Relaxed point defects in CuHgTeBr (Pmma)

Each is one defect in a periodic cell, named by the atoms that it adds and removes. Nearby atoms may have rearranged, and its site needn't be the most stable one. Unless it was free, the lattice is the bulk crystal's, which may come from another functional.

One interstitial H atom (Br12Cu12HHg12Te12, charge +1), loosely relaxed in HSE06:
49
Lattice="0 0 9.9515 10.486 0 0 0 13.6342 0" pbc="T T T"
Hg 0.002 2.317 0.022
Hg 0.013 11.325 0.033
Br 2.573 4.488 0.595
Br 2.561 9.156 0.605
Br 2.515 -0.001 0.749
Cu 1.016 0.007 2.643
Te 5.177 2.272 2.615
Te 5.179 11.355 2.609
Te 10.467 2.355 2.702
Cu 3.998 4.546 2.7
Cu 1.333 4.608 2.743
Te 0.009 6.822 2.659
Te 5.198 6.814 2.651
Cu 4.001 9.083 2.7
Te 10.459 11.295 2.72
Cu 1.334 9.03 2.757
Cu 4.032 13.63 2.806
Hg 7.845 6.816 3.018
Hg 7.798 2.29 3.096
Hg 7.791 11.341 3.112
H 10.154 13.588 3.266
Br 2.553 -0.001 4.778
Br 2.656 4.525 4.814
Br 2.662 9.112 4.819
Br 7.899 4.54 5.154
Br 7.903 9.093 5.154
Br 7.935 13.631 5.151
Hg 2.663 2.256 6.975
Hg 2.654 6.815 6.989
Hg 2.664 11.382 6.975
Cu 6.531 9.089 7.249
Te 5.325 11.368 7.245
Cu 6.536 0.002 7.257
Te 0.004 2.271 7.326
Te 5.325 2.272 7.253
Cu 9.261 4.542 7.254
Cu 6.529 4.551 7.251
Te 5.317 6.821 7.295
Te 10.476 6.816 7.286
Cu 9.264 9.091 7.255
Te 0.006 11.36 7.335
Cu 9.266 13.632 7.274
Br 7.907 0 9.394
Br 7.9 4.517 9.391
Br 7.901 9.124 9.39
Hg 5.353 2.274 9.912
Hg 0.003 6.816 9.944
Hg 5.294 6.814 9.947
Hg 5.361 11.361 9.907

One interstitial H atom (Br12Cu12HHg12Te12, atomic moments summing to 0.8 μB), loosely relaxed in HSE06:
49
Lattice="0 0 9.9515 10.486 0 0 0 13.6342 0" pbc="T T T"
Hg 5.184 2.227 0.01
Hg 0.001 2.258 0.007
Hg 5.122 11.472 0.061
Br 2.623 4.522 0.564
Br 2.624 9.137 0.581
Cu 1.488 0.005 2.296
H 2.753 0.997 2.398
Te 0.025 6.832 2.605
Te 5.193 6.853 2.624
Te 0.032 11.435 2.578
Te 0.09 2.237 2.67
Te 5.238 2.319 2.672
Cu 1.249 4.551 2.685
Cu 3.973 4.574 2.698
Cu 1.243 9.114 2.688
Cu 3.987 9.133 2.708
Te 5.168 11.473 2.724
Hg 7.91 2.294 2.961
Hg 7.852 6.837 2.97
Hg 7.855 11.554 3.016
Cu 3.97 0.133 3.075
Br 2.612 4.525 4.778
Br 2.593 9.101 4.773
Br 2.478 13.516 4.996
Br 7.824 4.54 5.139
Br 7.765 9.139 5.07
Br 7.807 0.049 5.175
Hg 2.597 6.808 6.907
Hg 2.574 2.22 6.999
Hg 2.576 11.339 7.041
Cu 9.194 9.065 7.102
Cu 6.469 4.541 7.246
Cu 9.198 4.542 7.241
Te 10.422 6.806 7.231
Cu 6.492 9.093 7.232
Te 10.379 11.325 7.219
Te 5.234 2.271 7.306
Te 10.399 2.269 7.303
Te 5.254 6.818 7.258
Cu 6.425 13.623 7.261
Cu 9.205 13.625 7.261
Te 5.241 11.335 7.364
Br 7.876 9.034 9.321
Br 7.827 0.01 9.389
Br 7.832 4.538 9.372
Hg 5.224 6.844 9.916
Hg 10.431 6.832 9.895
Hg 10.351 11.312 9.874
Br 2.426 13.406 9.913

One interstitial H atom (Br12Cu12HHg12Te12, charge -1), loosely relaxed in HSE06:
49
Lattice="0 0 9.9515 10.486 0 0 0 13.6342 0" pbc="T T T"
Hg 5.134 11.501 0.026
Hg 0.045 2.188 0.059
Hg 5.155 2.165 0.059
Br 2.608 4.591 0.549
Br 2.613 9.117 0.57
H 2.664 0.877 2.298
Cu 1.323 13.63 2.324
Te 0.016 6.82 2.603
Te 5.183 6.819 2.621
Te 0.036 11.435 2.619
Te 0.039 2.236 2.724
Te 5.171 2.236 2.719
Cu 1.237 4.526 2.681
Cu 3.977 4.521 2.686
Cu 1.232 9.102 2.682
Cu 3.997 9.109 2.693
Te 5.122 11.466 2.688
Hg 7.847 2.45 2.851
Cu 3.838 0.021 3.005
Hg 7.843 6.84 2.956
Hg 7.825 11.571 2.979
Br 2.598 4.571 4.768
Br 2.595 9.091 4.752
Br 7.774 9.113 5.059
Br 7.835 0.054 5.167
Br 7.836 4.605 5.167
Br 2.603 13.596 5.207
Hg 2.607 6.818 6.86
Hg 2.596 2.117 7.109
Cu 9.199 9.072 7.094
Hg 2.593 11.468 7.112
Te 10.436 6.815 7.229
Cu 6.503 9.085 7.24
Cu 6.483 4.544 7.267
Cu 9.209 4.548 7.262
Te 5.258 6.82 7.256
Te 5.279 11.328 7.335
Te 10.385 11.318 7.255
Cu 6.468 13.627 7.256
Cu 9.219 13.632 7.256
Te 5.272 2.284 7.361
Te 10.405 2.289 7.358
Br 7.885 8.996 9.328
Br 7.842 4.606 9.401
Br 7.844 13.632 9.417
Br 2.506 13.535 9.464
Hg 5.211 6.827 9.913
Hg 10.453 6.831 9.891
Hg 10.431 11.384 9.907
